Relaxed structures from a DFT study of atomic I adsorbed on Si-terminated C54-TiSi2(111)

They can include metastable forms and reference structures, such as a clean host or a free molecule. Learned potentials proposed many of the starting structures, and made any amorphous part.

A slab (ISi48Ti24), relaxed in rev-vdW-DF2 with the first 30 atoms held:
73
Lattice="11.8869 0 0 -3.2621 11.4608 0 0 0 22.5" pbc="T T F"
Si 0.07 2.651 6
Si 6.014 2.651 6
Si 2.945 6.471 6
Si 8.889 6.471 6
Si -0.123 10.292 6
Si 5.82 10.292 6
Si 3.042 1.896 6.934
Si 8.986 1.896 6.934
Si -0.026 5.716 6.934
Si 5.917 5.716 6.934
Si 2.849 9.536 6.934
Si 8.792 9.536 6.934
Ti 5.072 0.384 7.256
Ti 11.016 0.384 7.256
Ti 2.004 4.204 7.256
Ti 7.947 4.204 7.256
Ti -1.065 8.024 7.256
Ti 4.879 8.024 7.256
Ti -0.968 3.448 8.19
Ti 4.975 3.448 8.19
Ti 1.907 7.269 8.19
Ti 7.85 7.269 8.19
Ti -1.162 11.089 8.19
Ti 4.782 11.089 8.19
Si 1.062 1.936 8.512
Si 7.005 1.936 8.512
Si 3.937 5.757 8.512
Si 9.88 5.757 8.512
Si 0.868 9.577 8.512
Si 6.812 9.577 8.512
Si -2.159 8.87 9.444
Si 3.996 1.205 9.458
Si 9.937 1.213 9.456
Si 0.927 5.038 9.473
Si 6.865 5.028 9.456
Si 3.802 8.852 9.456
Si 8.857 3.448 9.727
Si 2.921 3.45 9.735
Si -0.186 7.289 9.731
Si 5.804 7.281 9.737
Si 2.729 11.093 9.733
Si 8.668 11.105 9.734
Si -0.049 2.7 10.541
Si 5.888 2.693 10.541
Si 2.859 6.53 10.513
Si 8.771 6.536 10.514
Si -0.249 10.331 10.533
Si 5.707 10.341 10.54
Ti 1.989 1.178 11.126
Ti 7.934 1.181 11.121
Ti -1.092 4.998 11.115
Ti 4.865 4.996 11.131
Ti 1.807 8.82 11.133
Ti 7.75 8.821 11.141
Ti 10.866 0.449 11.897
Ti 4.943 0.45 11.892
Ti 1.871 4.261 11.903
Ti 7.792 4.259 11.891
Ti 4.733 8.099 11.889
Ti -1.219 8.081 11.979
Si 3.813 2.735 12.252
Si 9.751 2.749 12.253
Si 0.728 6.539 12.305
Si 6.658 6.565 12.265
Si -2.328 10.402 12.266
Si 3.611 10.39 12.273
Si 0.198 2.618 12.9
Si 6.147 2.604 12.905
Si 3.075 6.422 12.867
Si 8.975 6.398 12.86
Si -0.011 10.308 12.886
Si 5.946 10.254 12.901
I -0.28 7.453 14.771

A slab (ISi48Ti24), relaxed in rev-vdW-DF2 with the first 30 atoms held:
73
Lattice="11.8869 0 0 -3.2621 11.4608 0 0 0 22.5" pbc="T T F"
Si 0.07 2.651 6
Si 6.014 2.651 6
Si 2.945 6.471 6
Si 8.889 6.471 6
Si -0.123 10.292 6
Si 5.82 10.292 6
Si 3.042 1.896 6.934
Si 8.986 1.896 6.934
Si -0.026 5.716 6.934
Si 5.917 5.716 6.934
Si 2.849 9.536 6.934
Si 8.792 9.536 6.934
Ti 5.072 0.384 7.256
Ti 11.016 0.384 7.256
Ti 2.004 4.204 7.256
Ti 7.947 4.204 7.256
Ti -1.065 8.024 7.256
Ti 4.879 8.024 7.256
Ti -0.968 3.448 8.19
Ti 4.975 3.448 8.19
Ti 1.907 7.269 8.19
Ti 7.85 7.269 8.19
Ti -1.162 11.089 8.19
Ti 4.782 11.089 8.19
Si 1.062 1.936 8.512
Si 7.005 1.936 8.512
Si 3.937 5.757 8.512
Si 9.88 5.757 8.512
Si 0.868 9.577 8.512
Si 6.812 9.577 8.512
Si 3.984 1.214 9.451
Si 9.94 1.21 9.46
Si 0.929 5.028 9.456
Si 6.873 5.021 9.459
Si -2.149 8.837 9.451
Si 3.804 8.856 9.461
Si 8.868 3.448 9.732
Si 2.92 3.457 9.732
Si -0.153 7.268 9.725
Si 5.796 7.268 9.734
Si 2.712 11.101 9.739
Si 8.675 11.094 9.729
Si -0.049 2.699 10.545
Si 5.882 2.684 10.542
Si 2.826 6.517 10.548
Si 8.759 6.509 10.548
Si 5.713 10.346 10.543
Si -0.251 10.356 10.533
Ti 1.994 1.185 11.124
Ti 7.933 1.181 11.129
Ti -1.077 5 11.123
Ti 4.869 5 11.123
Ti 1.787 8.828 11.119
Ti 7.749 8.821 11.135
Ti 10.884 0.436 11.902
Ti 1.858 4.261 11.901
Ti 7.818 4.269 11.894
Ti -1.202 8.066 11.898
Ti 4.746 8.075 11.905
Ti 4.931 0.435 11.976
Si 0.755 6.555 12.242
Si -2.263 10.403 12.238
Si 3.645 10.375 12.21
Si 9.762 2.74 12.264
Si 3.821 2.759 12.252
Si 6.699 6.563 12.261
Si 0.214 2.594 12.907
Si 6.154 2.652 12.897
Si 3.086 6.423 12.911
Si 9.034 6.428 12.914
Si 0.052 10.119 12.9
Si 5.968 10.222 12.904
I 1.343 11.296 14.929

A slab (ISi48Ti24), relaxed in rev-vdW-DF2 with the first 30 atoms held:
73
Lattice="11.8869 0 0 -3.2621 11.4608 0 0 0 22.5" pbc="T T F"
Si 0.07 2.651 6
Si 6.014 2.651 6
Si 2.945 6.471 6
Si 8.889 6.471 6
Si -0.123 10.292 6
Si 5.82 10.292 6
Si 3.042 1.896 6.934
Si 8.986 1.896 6.934
Si -0.026 5.716 6.934
Si 5.917 5.716 6.934
Si 2.849 9.536 6.934
Si 8.792 9.536 6.934
Ti 5.072 0.384 7.256
Ti 11.016 0.384 7.256
Ti 2.004 4.204 7.256
Ti 7.947 4.204 7.256
Ti -1.065 8.024 7.256
Ti 4.879 8.024 7.256
Ti -0.968 3.448 8.19
Ti 4.975 3.448 8.19
Ti 1.907 7.269 8.19
Ti 7.85 7.269 8.19
Ti -1.162 11.089 8.19
Ti 4.782 11.089 8.19
Si 1.062 1.936 8.512
Si 7.005 1.936 8.512
Si 3.937 5.757 8.512
Si 9.88 5.757 8.512
Si 0.868 9.577 8.512
Si 6.812 9.577 8.512
Si 0.91 5.051 9.444
Si 3.995 1.218 9.472
Si 9.935 1.208 9.456
Si 6.872 5.032 9.456
Si 3.804 8.846 9.458
Si -2.143 8.853 9.456
Si 2.884 3.469 9.731
Si 8.873 3.461 9.737
Si -0.151 7.285 9.733
Si 5.797 7.272 9.733
Si 2.727 11.091 9.734
Si 8.663 11.088 9.726
Si -0.047 2.715 10.515
Si 5.926 2.709 10.515
Si 2.819 6.512 10.535
Si 8.776 6.521 10.54
Si -0.243 10.341 10.541
Si 5.695 10.334 10.541
Ti 1.978 1.179 11.115
Ti 7.934 1.177 11.131
Ti -1.067 5.002 11.141
Ti 4.876 5.001 11.131
Ti 1.795 8.82 11.123
Ti 7.741 8.822 11.12
Ti 4.94 0.441 11.902
Ti 10.862 0.439 11.892
Ti 7.804 4.279 11.889
Ti -1.212 8.091 11.897
Ti 4.749 8.09 11.892
Ti 1.853 4.261 11.978
Si 3.8 2.718 12.304
Si 9.73 2.745 12.263
Si 0.747 6.585 12.264
Si 6.681 6.571 12.273
Si -2.328 10.39 12.253
Si 3.619 10.375 12.253
Si 0.162 2.578 12.861
Si 6.146 2.603 12.87
Si 9.016 6.435 12.901
Si 3.065 6.479 12.89
Si 5.953 10.246 12.905
Si 0.007 10.258 12.899
I 2.804 3.638 14.773
